Relaxed crystal structures

Zr3Ni3Sb4 (I-43d), relaxed in PBE:
{"group": "I-43d", "cell": {"a": 9.135}, "sites": [["Zr", "12a", 0.375, 0, 0.25], ["Ni", "12b", 0.875, 0, 0.25], ["Sb", "16c", 0.0827, 0.0827, 0.0827]]}

Th3Ni3Sb4 (I-43d), relaxed in PBE:
{"group": "I-43d", "cell": {"a": 9.639}, "sites": [["Th", "12a", 0.375, 0, 0.25], ["Ni", "12b", 0.875, 0, 0.25], ["Sb", "16c", 0.0812, 0.0812, 0.0812]]}

MgTiNi2Sb2 (I-42d), relaxed in PBE:
{"group": "I-42d", "cell": {"a": 6, "c": 12.033}, "sites": [["Mg", "4a", 0, 0, 0], ["Ti", "4b", 0, 0, 0.5], ["Ni", "8d", 0.2681, 0.25, 0.125], ["Sb", "8c", 0, 0, 0.247]]}

Ti2NiRuSb2 (I-42d), relaxed in PBE:
{"group": "I-42d", "cell": {"a": 6.056, "c": 12.076}, "sites": [["Ru", "4a", 0, 0, 0], ["Ni", "4b", 0, 0, 0.5], ["Ti", "8d", 0.2453, 0.25, 0.125], ["Sb", "8d", 0.7382, 0.25, 0.125]]}

Ti2FeNiSb2 (R3m), no spin, relaxed in PBE:
{"group": "R3m", "cell": {"a": 4.205, "c": 20.363}, "sites": [["Fe", "3a", 0, 0, 0], ["Ni", "3a", 0, 0, 0.4962], ["Ti", "3a", 0, 0, 0.1183], ["Ti", "3a", 0, 0, 0.6254], ["Sb", "3a", 0, 0, 0.3698], ["Sb", "3a", 0, 0, 0.8736]]}

LiTi2Ni3Sb3 (I-4m2), relaxed in PBE:
{"group": "I-4m2", "cell": {"a": 4.214, "c": 17.738}, "sites": [["Li", "2a", 0, 0, 0], ["Ti", "4e", 0, 0, 0.3361], ["Sb", "2b", 0, 0, 0.5], ["Sb", "4e", 0, 0, 0.1664], ["Ni", "4f", 0, 0.5, 0.0901], ["Ni", "2d", 0, 0.5, 0.75]]}

LiTi2Ni3Sb3 (Imm2), no spin, relaxed in PBE:
{"group": "Imm2", "cell": {"a": 4.194, "b": 12.59, "c": 5.924}, "sites": [["Li", "2a", 0, 0, 0], ["Ti", "4d", 0, 0.3332, -0.0085], ["Sb", "2a", 0, 0, 0.5008], ["Sb", "4d", 0, 0.3401, 0.4916], ["Ni", "2b", 0, 0.5, 0.7655], ["Ni", "4d", 0, 0.1734, 0.7342]]}
